Relaxed structures: GaAs0.375Sb0.625/In0.1875Al0.8125As0.9375Sb0.0625 on InP(001)

Each layer is strained to the substrate's lattice, and an alloy is one quasirandom cell.

A superlattice of the two layers (Al19As33Ga24In5Sb15), relaxed in r2SCAN:
96
Lattice="8.3226 0 0 0 8.3226 0 0 0 34.9202" pbc="T T T"
Ga 0.093 0.014 0.797
Ga 4.089 0.044 0.773
Ga 0.119 4.147 0.848
Ga 4.054 4.118 0.854
As 2.103 0.012 2.251
Sb 6.238 0.037 2.278
As 2.092 4.148 2.322
Sb 6.241 4.124 2.299
Ga 2.087 2.068 3.714
Ga 2.145 6.256 3.654
Ga 6.15 6.245 3.789
Ga 6.246 2.077 3.892
As 0.037 2.074 5.185
As 4.13 2.075 5.176
Sb 0.017 6.25 5.223
As 4.121 6.247 5.161
Ga 4.14 4.162 6.547
Ga 4.143 0 6.553
Ga 0.01 0.122 6.671
Ga 0.013 4.041 6.664
Sb 2.112 0.04 8.189
Sb 6.204 0.039 8.189
Sb 2.113 4.123 8.193
Sb 6.204 4.125 8.19
Ga 2.076 6.247 9.688
Ga 6.246 6.248 9.732
Ga 2.184 2.078 9.81
Ga 6.125 2.077 9.845
Sb 0.02 2.078 11.31
As 4.126 2.069 11.295
Sb 0.032 6.251 11.302
Sb 4.131 6.258 11.275
Ga 4.082 4.062 12.727
Ga 4.073 0.105 12.789
Ga 0.106 0.003 12.906
Ga 0.095 4.165 12.881
As 2.148 4.136 14.242
As 2.129 0.037 14.323
Sb 6.21 0.031 14.33
Sb 6.188 4.146 14.284
Ga 2.2 6.207 15.629
Ga 2.11 2.132 15.73
Ga 6.077 6.234 15.836
Ga 6.222 2.109 15.902
As 0.04 2.209 17.141
Sb 0.038 6.136 17.124
As 4.121 2.107 17.237
As 4.072 6.22 17.266
Al 4.051 0.02 18.584
In 0.105 0.097 18.648
Al 0.012 4.063 18.744
Al 4.138 4.139 18.68
As 2.093 4.044 20.089
As 6.223 4.146 20.109
As 2.202 0.111 20.174
Sb 6.142 8.309 20.171
Al 2.118 2.1 21.605
Al 6.218 2.178 21.612
Al 6.234 6.12 21.634
In 2.096 6.219 21.58
As 4.178 2.105 23.009
As 8.315 2.092 22.956
As 4.251 6.217 23.096
As 8.24 6.223 23.072
Al 4.199 0.025 24.393
Al 8.288 0.028 24.378
Al 4.183 4.135 24.408
Al 8.3 4.126 24.394
As 2.079 0.092 25.705
As 2.087 4.061 25.683
As 6.246 0.005 25.818
As 6.233 4.15 25.795
Al 2.095 2.105 27.158
Al 6.231 2.093 27.174
In 2.096 6.213 27.17
Al 6.228 6.222 27.188
As 8.32 2.193 28.49
As 4.169 2.098 28.568
As 8.228 6.131 28.606
As 4.255 6.227 28.687
In 0.031 0.034 29.977
Al 4.124 0.035 29.963
Al 4.198 4.127 30.04
Al 8.289 4.126 30.031
As 2.08 4.062 31.332
As 2.183 0.099 31.433
As 6.248 4.139 31.507
Sb 6.152 0.005 31.628
Al 2.093 2.111 32.844
In 2.11 6.213 32.85
Al 6.248 2.204 33.046
Al 6.236 6.105 33.038
As 0.076 2.109 34.318
As 4.101 2.127 34.307
As 4.201 6.197 34.433
As 8.304 6.214 34.395
